Relaxed structures from a DFT study of SiFI3 adsorbed on Si-terminated Mo3Si(110)

They can include metastable forms and reference structures, such as a clean host or a free molecule. Learned potentials proposed many of the starting structures, and made any amorphous part.

A slab (FI3Mo48Si25), relaxed in rev-vdW-DF2 with the first 32 atoms held:
77
Lattice="11.9807 0 0 -3.9936 11.2955 0 0 0 25" pbc="T T F"
Si 5.99 0 6
Si 9.984 1.412 6
Si 1.997 2.824 6
Si 5.99 4.236 6
Si -1.997 5.648 6
Si 1.997 7.06 6
Si 5.99 8.472 6
Si -1.997 9.884 6
Mo 0.499 0.706 6.865
Mo 3.494 0.706 6.865
Mo -0.499 3.53 6.865
Mo 8.486 3.53 6.865
Mo 4.493 6.354 6.865
Mo 7.488 6.354 6.865
Mo 0.499 9.178 6.865
Mo 3.494 9.178 6.865
Mo 7.987 0.706 7.729
Mo 5.99 2.118 7.729
Mo 3.994 3.53 7.729
Mo 1.997 4.942 7.729
Mo 0 6.354 7.729
Mo -1.997 7.766 7.729
Mo 7.987 9.178 7.729
Mo 5.99 10.589 7.729
Mo 1.498 2.118 8.594
Mo 10.483 2.118 8.594
Mo 6.489 4.942 8.594
Mo 9.485 4.942 8.594
Mo 2.496 7.766 8.594
Mo 5.491 7.766 8.594
Mo -1.498 10.589 8.594
Mo 1.498 10.589 8.594
Si 0.01 0.013 9.436
Si 3.98 1.406 9.433
Si 7.996 2.838 9.436
Si 3.987 5.656 9.448
Si 7.986 7.045 9.433
Si 0.01 8.468 9.448
Si 3.984 9.87 9.435
Si 0.001 4.237 9.454
Mo 9.427 0.624 10.316
Mo 6.555 0.787 10.313
Mo 5.414 3.455 10.307
Mo 2.53 3.631 10.312
Mo -1.414 6.42 10.312
Mo -2.541 9.08 10.307
Mo 6.545 9.266 10.313
Mo 1.443 6.276 10.356
Mo 1.991 0.708 11.149
Mo 7.991 4.937 11.149
Mo 5.993 6.357 11.137
Mo 0.003 10.594 11.138
Mo -0.004 2.114 11.166
Mo 9.981 3.524 11.167
Mo 3.999 7.771 11.161
Mo 2 9.185 11.162
Mo 4.439 2.029 12.068
Mo 7.529 2.163 12.113
Mo 8.42 7.685 12.068
Mo 4.448 10.527 12.103
Mo 7.517 10.644 12.113
Mo 0.4 4.802 12.212
Mo 3.635 5.07 12.169
Mo -0.425 7.942 12.169
Si 6.027 0.06 12.69
Si 9.939 1.349 12.694
Si 2.086 2.894 12.663
Si 5.987 4.146 12.659
Si -1.961 5.756 12.663
Si 1.971 7.025 12.741
Si 6.034 8.526 12.69
Si -2.08 9.851 12.659
I 4.112 5.333 14.982
I -0.342 8.476 14.983
I 0.236 4.568 15.139
Si 1.748 6.711 15.171
F 2.013 7.086 16.729

A slab (FI3Mo48Si25), relaxed in rev-vdW-DF2 with the first 32 atoms held:
77
Lattice="11.9807 0 0 -3.9936 11.2955 0 0 0 25" pbc="T T F"
Si 5.99 0 6
Si 9.984 1.412 6
Si 1.997 2.824 6
Si 5.99 4.236 6
Si -1.997 5.648 6
Si 1.997 7.06 6
Si 5.99 8.472 6
Si -1.997 9.884 6
Mo 0.499 0.706 6.865
Mo 3.494 0.706 6.865
Mo -0.499 3.53 6.865
Mo 8.486 3.53 6.865
Mo 4.493 6.354 6.865
Mo 7.488 6.354 6.865
Mo 0.499 9.178 6.865
Mo 3.494 9.178 6.865
Mo 7.987 0.706 7.729
Mo 5.99 2.118 7.729
Mo 3.994 3.53 7.729
Mo 1.997 4.942 7.729
Mo 0 6.354 7.729
Mo -1.997 7.766 7.729
Mo 7.987 9.178 7.729
Mo 5.99 10.589 7.729
Mo 1.498 2.118 8.594
Mo 10.483 2.118 8.594
Mo 6.489 4.942 8.594
Mo 9.485 4.942 8.594
Mo 2.496 7.766 8.594
Mo 5.491 7.766 8.594
Mo -1.498 10.589 8.594
Mo 1.498 10.589 8.594
Si 11.978 -0.001 9.447
Si 3.986 1.399 9.437
Si 7.988 2.821 9.447
Si -0.001 4.235 9.442
Si 4.001 5.664 9.441
Si 7.978 7.049 9.437
Si 0.013 8.484 9.441
Si 3.987 9.874 9.447
Mo 9.437 0.638 10.336
Mo 6.55 0.79 10.317
Mo 5.442 3.436 10.309
Mo 2.539 3.625 10.307
Mo 1.434 6.264 10.326
Mo -1.422 6.426 10.307
Mo -2.568 9.1 10.309
Mo 6.549 9.262 10.317
Mo 1.993 0.701 11.14
Mo 0.004 2.121 11.145
Mo 9.986 3.535 11.145
Mo 7.984 4.936 11.14
Mo 5.988 6.361 11.154
Mo 3.988 7.76 11.164
Mo 1.994 9.17 11.164
Mo 0.008 10.59 11.154
Mo 4.445 2.04 12.082
Mo 3.535 5.006 12.095
Mo 8.429 7.694 12.082
Mo -0.452 7.825 12.095
Mo 4.436 10.509 12.063
Mo 7.571 2.274 12.181
Mo 0.398 4.798 12.191
Mo 7.607 10.72 12.18
Si 6.057 0.082 12.688
Si 2.067 2.866 12.663
Si 5.913 4.198 12.665
Si -1.98 5.728 12.663
Si 1.927 6.962 12.698
Si 6.045 8.562 12.687
Si -2.007 9.798 12.665
Si 9.965 1.385 12.755
I 7.779 2.868 15.004
I -3.881 11.115 15.004
Si 10.403 2.005 15.085
I -0.05 4.167 15.098
F 10.299 1.857 16.701

A slab (FI3Mo48Si25), relaxed in rev-vdW-DF2 with the first 32 atoms held:
77
Lattice="11.9807 0 0 -3.9936 11.2955 0 0 0 25" pbc="T T F"
Si 5.99 0 6
Si 9.984 1.412 6
Si 1.997 2.824 6
Si 5.99 4.236 6
Si -1.997 5.648 6
Si 1.997 7.06 6
Si 5.99 8.472 6
Si -1.997 9.884 6
Mo 0.499 0.706 6.865
Mo 3.494 0.706 6.865
Mo -0.499 3.53 6.865
Mo 8.486 3.53 6.865
Mo 4.493 6.354 6.865
Mo 7.488 6.354 6.865
Mo 0.499 9.178 6.865
Mo 3.494 9.178 6.865
Mo 7.987 0.706 7.729
Mo 5.99 2.118 7.729
Mo 3.994 3.53 7.729
Mo 1.997 4.942 7.729
Mo 0 6.354 7.729
Mo -1.997 7.766 7.729
Mo 7.987 9.178 7.729
Mo 5.99 10.589 7.729
Mo 1.498 2.118 8.594
Mo 10.483 2.118 8.594
Mo 6.489 4.942 8.594
Mo 9.485 4.942 8.594
Mo 2.496 7.766 8.594
Mo 5.491 7.766 8.594
Mo -1.498 10.589 8.594
Mo 1.498 10.589 8.594
Si -0.002 0.002 9.446
Si 3.976 1.403 9.434
Si 7.995 2.835 9.438
Si 7.979 7.047 9.441
Si 0.008 8.478 9.436
Si 3.988 9.869 9.433
Si -0.001 4.23 9.451
Si 3.99 5.649 9.451
Mo 9.442 0.623 10.318
Mo 6.556 0.792 10.306
Mo 5.425 3.457 10.296
Mo 2.537 3.627 10.344
Mo 1.449 6.259 10.321
Mo -1.426 6.426 10.312
Mo -2.574 9.109 10.317
Mo 6.551 9.255 10.316
Mo 1.988 0.696 11.147
Mo -0.004 2.119 11.147
Mo 1.996 9.173 11.147
Mo -0.001 10.585 11.148
Mo 9.979 3.516 11.162
Mo 7.977 4.933 11.153
Mo 5.985 6.354 11.164
Mo 3.993 7.761 11.168
Mo 4.459 2.021 12.038
Mo 4.433 10.506 12.046
Mo 7.532 2.158 12.12
Mo 8.426 7.708 12.105
Mo -0.446 7.855 12.073
Mo 7.589 10.719 12.149
Mo 0.383 4.825 12.193
Mo 3.582 5.078 12.195
Si 6.039 0.055 12.677
Si 9.925 1.371 12.728
Si 2.046 2.812 12.712
Si 5.955 4.136 12.662
Si -2.001 5.741 12.656
Si 1.91 6.992 12.678
Si 6.045 8.554 12.693
Si -2.037 9.808 12.693
I 11.346 0.443 14.9
Si 2.056 3.279 15.029
I -0.123 4.631 15.082
I 3.8 5.186 15.176
F 2.283 2.421 16.374
